Relaxed structures: Fm-3m Au(110) on R-3m KLaO2(0001)

8 cells of Au(110) on 8 of KLaO2(0001), with [1-1-2] along [1-540]; the film is strained by +2.4% and −3.0% in the plane and +0.7% along its normal. The learned potential PET-MAD placed the film on the substrate, for up to three pairs of terminations. DFT then relaxed up to 6 Å on each side of the interface, with the rest of the substrate held and the rest of the film rigid, and the same atoms of each slab alone.

The interface (Au64K24La24O48), relaxed in r2SCAN+rVV10:
160
Lattice="-9.2582 3.2071 0 -1.8517 -9.6214 0 0 0 44.8" pbc="T T F"
K -7.572 -6.512 6.934
K -9.424 -3.305 6.934
K -2.017 -3.305 6.934
K -3.869 -0.098 6.934
O -5.668 -7.547 8.497
O -7.519 -4.34 8.497
O -9.371 -1.133 8.497
O -1.964 -1.133 8.497
O -1.794 -7.449 8.692
O -3.646 -4.242 8.692
O -5.497 -1.035 8.692
O -7.349 2.172 8.692
La -3.699 -8.546 9.636
La -5.551 -5.339 9.636
La -7.402 -2.132 9.636
La -9.254 1.075 9.636
La -9.274 -5.351 9.876
La -1.868 -5.351 9.876
La -3.72 -2.144 9.876
La -5.571 1.063 9.876
O -3.765 -6.451 10.932
O -5.616 -3.244 10.932
O -7.468 -0.036 10.932
O -0.061 -0.036 10.932
O -7.364 -6.388 11.011
O -9.216 -3.181 11.011
O -1.809 -3.181 11.011
O -3.661 0.026 11.011
K -5.555 -7.483 12.837
K -1.852 -7.483 12.837
K -7.407 -4.276 12.837
K -3.703 -4.276 12.837
K -9.258 -1.069 12.837
K -5.555 -1.069 12.837
K -1.852 -1.069 12.837
K -7.407 2.138 12.837
O -3.703 -8.552 14.722
O -9.258 -5.345 14.722
O -5.555 -5.345 14.722
O -1.852 -5.345 14.722
O -7.407 -2.138 14.722
O -3.703 -2.138 14.722
O -9.258 1.069 14.722
O -5.555 1.069 14.722
La -7.407 -6.414 15.92
La -3.703 -6.414 15.92
La -9.258 -3.207 15.92
La -5.555 -3.207 15.92
La -1.852 -3.207 15.92
La -7.407 0 15.92
La -3.703 0 15.92
La 0 0 15.92
O -5.555 -7.483 17.119
O -1.852 -7.483 17.119
O -7.407 -4.276 17.119
O -3.703 -4.276 17.119
O -9.258 -1.069 17.119
O -5.555 -1.069 17.119
O -1.852 -1.069 17.119
O -7.407 2.138 17.119
K -3.703 -8.552 19.003
K -9.258 -5.345 19.003
K -5.555 -5.345 19.003
K -1.852 -5.345 19.003
K -7.407 -2.138 19.003
K -3.703 -2.138 19.003
K -9.258 1.069 19.003
K -5.555 1.069 19.003
O -7.453 -6.448 20.819
O -9.317 -3.25 20.819
O -1.911 -3.235 20.801
O -3.749 -0.019 20.8
O -11.043 -6.362 20.933
O -3.636 -6.384 20.943
O -5.492 -3.184 20.899
O -7.344 0.044 20.888
La -9.255 -1.068 21.922
La -1.846 -1.058 21.948
La -5.548 -7.482 21.984
La -7.403 -4.282 21.959
La -3.717 -4.285 22.226
La -5.567 -1.076 22.175
La -7.416 2.132 22.23
La -1.859 -7.49 22.284
O -3.801 -8.619 23.14
O -5.643 -5.387 23.133
O -7.469 -2.166 23.082
O -9.331 1.016 23.087
O -9.123 -5.268 23.328
O -1.709 -5.262 23.301
O -3.592 -2.075 23.277
O -5.45 1.127 23.301
K -1.663 -3.102 24.909
K -7.263 -6.324 25.021
K -8.941 -2.993 24.998
K -3.685 -0.016 24.965
Au -6.033 -3.002 27.707
Au -6.779 -0.218 27.706
Au -4.603 -8.554 27.836
Au -5.292 -5.775 27.77
Au -1.45 -4.664 27.823
Au -10.061 -4.287 27.804
Au -2.122 -1.759 27.842
Au -7.514 2.556 27.752
Au -6.999 -7.81 28.982
Au -7.674 -5.037 28.974
Au -8.359 -2.256 29.01
Au -4.467 -0.97 29.028
Au -3.743 -3.771 29.074
Au -9.075 0.545 29.059
Au -3.043 -6.602 29.154
Au -0.5 0.168 29.15
Au -9.278 -7.037 30.621
Au -5.393 -5.836 30.628
Au -9.965 -4.226 30.647
Au -6.072 -3.031 30.598
Au -6.757 -0.221 30.598
Au -1.418 -4.624 30.659
Au -2.138 -1.827 30.668
Au -2.849 0.977 30.661
Au -2.35 -9.444 32.047
Au -3.057 -6.636 32.047
Au -7.675 -5.033 32.03
Au -3.765 -3.833 32.03
Au -8.359 -2.225 32.027
Au -4.466 -1.031 32.027
Au -9.055 0.579 32.03
Au -5.149 1.777 32.03
Au -5.369 -5.838 33.522
Au -1.435 -4.635 33.522
Au -9.998 -4.234 33.522
Au -6.064 -3.032 33.522
Au -2.129 -1.829 33.522
Au -6.758 -0.225 33.522
Au -2.823 0.977 33.522
Au -7.452 2.581 33.522
Au -2.362 -9.442 34.951
Au -6.991 -7.839 34.951
Au -3.056 -6.636 34.951
Au -7.686 -5.032 34.951
Au -3.751 -3.83 34.951
Au -8.38 -2.226 34.951
Au -4.445 -1.023 34.951
Au -9.074 0.58 34.951
Au -5.37 -5.837 36.531
Au -1.435 -4.634 36.531
Au -9.999 -4.233 36.531
Au -6.064 -3.031 36.531
Au -2.13 -1.828 36.531
Au -6.759 -0.224 36.531
Au -2.824 0.978 36.531
Au -7.453 2.582 36.531
Au -2.358 -9.444 37.815
Au -6.987 -7.84 37.815
Au -3.053 -6.637 37.815
Au -7.682 -5.034 37.815
Au -3.747 -3.831 37.815
Au -8.376 -2.228 37.815
Au -4.441 -1.025 37.815
Au -9.071 0.579 37.815

The strained slab of Fm-3m Au(110) alone (Au64), relaxed in r2SCAN+rVV10:
64
Lattice="-9.2582 3.2071 0 -1.8517 -9.6214 0 0 0 24" pbc="T T F"
Au -5.375 -5.843 7.008
Au -1.44 -4.64 7.008
Au -10.004 -4.239 7.008
Au -6.069 -3.037 7.008
Au -2.134 -1.834 7.008
Au -6.764 -0.23 7.008
Au -2.829 0.972 7.008
Au -7.458 2.576 7.008
Au -3.06 -6.646 8.281
Au -7.689 -5.042 8.281
Au -3.755 -3.839 8.281
Au -8.384 -2.236 8.281
Au -4.449 -1.033 8.281
Au -0.514 0.169 8.281
Au -9.078 0.57 8.281
Au -5.143 1.773 8.281
Au -5.376 -5.846 9.855
Au -1.441 -4.643 9.855
Au -10.005 -4.242 9.855
Au -6.07 -3.039 9.855
Au -2.135 -1.837 9.855
Au -6.765 -0.233 9.855
Au -2.83 0.969 9.855
Au -7.459 2.573 9.855
Au -3.061 -6.648 11.258
Au -7.69 -5.044 11.258
Au -3.756 -3.842 11.258
Au -8.385 -2.238 11.258
Au -4.45 -1.036 11.258
Au -0.515 0.167 11.258
Au -9.079 0.568 11.258
Au -5.144 1.771 11.258
Au -5.376 -5.846 12.747
Au -1.441 -4.643 12.747
Au -10.005 -4.243 12.747
Au -6.07 -3.04 12.747
Au -2.135 -1.837 12.747
Au -6.764 -0.234 12.747
Au -2.83 0.969 12.747
Au -7.459 2.573 12.747
Au -3.063 -6.644 14.176
Au -7.692 -5.04 14.176
Au -3.757 -3.838 14.176
Au -8.386 -2.234 14.176
Au -4.452 -1.032 14.176
Au -0.517 0.171 14.176
Au -9.081 0.572 14.176
Au -5.146 1.775 14.176
Au -5.376 -5.845 15.756
Au -1.442 -4.642 15.756
Au -10.005 -4.241 15.756
Au -6.071 -3.039 15.756
Au -2.136 -1.836 15.756
Au -6.765 -0.232 15.756
Au -2.83 0.97 15.756
Au -7.459 2.574 15.756
Au -3.059 -6.646 17.041
Au -7.688 -5.042 17.041
Au -3.753 -3.839 17.041
Au -8.383 -2.236 17.041
Au -4.448 -1.033 17.041
Au -0.513 0.17 17.041
Au -9.077 0.571 17.041
Au -5.142 1.773 17.041
